Relaxed surfaces of LiInCd2Se4 (Pmn21)

Miller indices refer to the conventional cell with roughly a = 8.6 Å, b = 7.4 Å, c = 7.0 Å. A slab's termination, or an adsorbate's site, needn't be the most stable one. Unless it was free, the lattice is the bulk crystal's, which may come from another functional.

A (110) slab (8 Cd, 4 In, 4 Li and 16 Se atoms), relaxed in r2SCAN:
32
Lattice="6.9692 0 0 0 11.3193 0 0 0 24.5918" pbc="T T F"
Se 0.881 2.587 7.061
Se 4.293 11.171 7.517
Li 3.297 2.164 7.563
Cd 6.712 0.518 8.048
Se 0.828 6.53 8.404
Se 4.439 3.999 8.965
In 0.121 4.098 8.977
Cd 3.28 6.308 9.151
In 3.536 10.529 9.858
Se 0.934 10.503 9.975
Cd 0.067 8.035 10.438
Se 4.377 8.144 10.583
Se 0.882 3.21 11.328
Cd 3.559 3.181 11.365
Li 0.094 0.773 11.743
Se 4.493 0.742 11.763
Se 1.009 7.328 12.828
Li 3.579 7.297 12.848
Cd 0.074 4.889 13.227
Se 4.367 4.86 13.264
Se 0.893 11.245 14.008
Cd 3.551 0.035 14.153
Se 4.419 8.886 14.617
In 0.051 8.86 14.734
Cd 6.765 1.761 15.441
In 3.606 3.971 15.615
Se 0.954 4.071 15.626
Se 4.313 1.539 16.188
Cd 3.227 7.552 16.544
Li 6.782 5.905 17.029
Se 0.809 8.218 17.075
Se 4.366 5.482 17.531

A (010) slab (8 Cd, 4 In, 4 Li and 16 Se atoms), relaxed in r2SCAN:
32
Lattice="6.9692 0 0 0 8.5771 0 0 0 26.6501" pbc="T T F"
Se 4.196 2.161 6.988
Se 4.196 6.416 6.988
Cd 6.574 2.156 7.834
Cd 6.574 6.421 7.834
In 3.549 0 8.211
Li 3.588 4.289 8.296
Se 0.919 0 8.487
Se 0.979 4.289 8.522
Se 4.496 0 10.69
Se 4.473 4.289 10.762
Li 0.085 0 10.9
In 0.099 4.289 10.998
Cd 3.598 2.113 12.003
Cd 3.598 6.464 12.003
Se 0.924 2.106 12.109
Se 0.924 6.471 12.109
Se 4.409 2.182 14.541
Se 4.409 6.395 14.541
Cd 0.114 2.176 14.647
Cd 0.114 6.401 14.647
In 3.583 0 15.652
Li 3.57 4.289 15.751
Se 0.988 0 15.888
Se 1.011 4.289 15.96
Se 4.463 0 18.128
Se 4.404 4.289 18.163
Li 0.103 0 18.354
In 0.064 4.289 18.439
Cd 3.089 2.133 18.816
Cd 3.089 6.444 18.816
Se 0.711 2.127 19.662
Se 0.711 6.45 19.662

A (120) slab (16 Cd, 8 In, 8 Li and 32 Se atoms), relaxed in r2SCAN:
64
Lattice="6.9692 0 0 0 18.6769 0 0 0 29.0541" pbc="T T F"
Se 4.247 0.832 7.031
Se 0.858 3.575 7.391
Cd 6.643 1.325 7.75
Li 3.261 3.004 7.772
Se 4.228 15.557 8.741
In 3.563 18.022 8.994
Se 0.938 18.192 9.206
Cd 6.607 15.972 9.48
Se 4.436 4.396 9.611
In 0.119 4.471 9.659
Se 0.821 6.966 9.878
Se 4.256 11.714 10.368
Cd 3.277 6.524 10.516
Li 3.618 14.181 10.79
Se 1.009 14.299 10.993
Cd 6.646 12.057 11.139
Se 4.503 0.38 11.263
Li 0.105 0.488 11.412
Cd 3.575 2.824 11.603
Se 0.9 2.926 11.633
Cd 0.054 7.785 12.267
Se 4.363 7.907 12.403
In 3.527 10.41 12.432
Se 0.927 10.29 12.587
Se 4.467 15.166 13.057
In 0.094 15.267 13.264
Cd 3.589 17.66 13.309
Se 0.915 17.714 13.393
Cd 0.09 3.923 13.946
Se 4.381 3.962 13.894
Se 0.994 6.393 14.334
Li 3.562 6.401 14.293
Se 4.479 11.266 14.72
Li 0.077 11.258 14.761
Cd 3.575 13.736 15.108
Se 0.897 13.697 15.16
Cd 0.105 -0.001 15.745
Se 4.4 18.622 15.661
In 3.579 2.393 15.79
Se 0.982 2.493 15.997
Se 4.411 7.369 16.467
In 0.043 7.249 16.622
Se 0.879 9.752 16.651
Cd 3.538 9.874 16.787
Se 4.385 14.733 17.421
Cd 0.091 14.835 17.451
Li 3.59 17.172 17.642
Se 1.018 17.279 17.791
Cd 3.162 5.602 17.915
Se 4.493 3.361 18.061
Li 0.133 3.478 18.264
Cd 6.762 11.135 18.538
Se 0.771 5.945 18.686
Se 4.306 10.693 19.176
In 3.604 13.188 19.395
Se 0.951 13.264 19.443
Cd 3.122 1.687 19.574
Se 4.423 18.144 19.848
In 0.079 18.314 20.06
Se 0.744 2.102 20.313
Li 6.746 14.655 21.282
Cd 3.159 16.334 21.304
Se 4.342 14.085 21.663
Se 0.762 16.827 22.023

A (100) slab (8 Cd, 4 In, 4 Li and 16 Se atoms), relaxed in r2SCAN with the first 16 atoms held:
32
Lattice="6.9692 0 0 0 7.3864 0 0 0 29.4207" pbc="T T F"
Li 0.015 1.198 11.479
Se 4.427 1.167 11.479
In 3.485 6.129 11.479
Se 0.886 6.197 11.479
Se 0.817 2.419 13.592
Cd 3.481 2.442 13.607
Cd 6.965 4.945 13.638
Se 4.302 4.968 13.654
Se 4.371 1.189 15.767
In 0 1.257 15.767
Se 0.943 6.22 15.767
Li 3.5 6.188 15.767
Se 0.817 2.419 17.942
Cd 3.481 2.442 17.927
Cd 6.965 4.945 17.896
Se 4.302 4.968 17.881
Se 4.343 1.382 7.011
Se 0.843 6.13 7.042
Li 3.283 6.529 7.529
In 6.675 0.857 7.737
Cd 3.542 2.414 9.283
Cd 0.029 4.957 9.26
Se 4.305 4.985 9.302
Se 0.854 2.43 9.408
Se 4.429 1.176 20.067
In 3.476 6.133 20.064
Se 0.861 6.169 20.087
Li 0.052 1.205 20.189
Cd 3.075 2.711 21.728
Cd 6.744 4.381 21.682
Se 4.264 4.986 22.244
Se 0.717 2.168 22.432
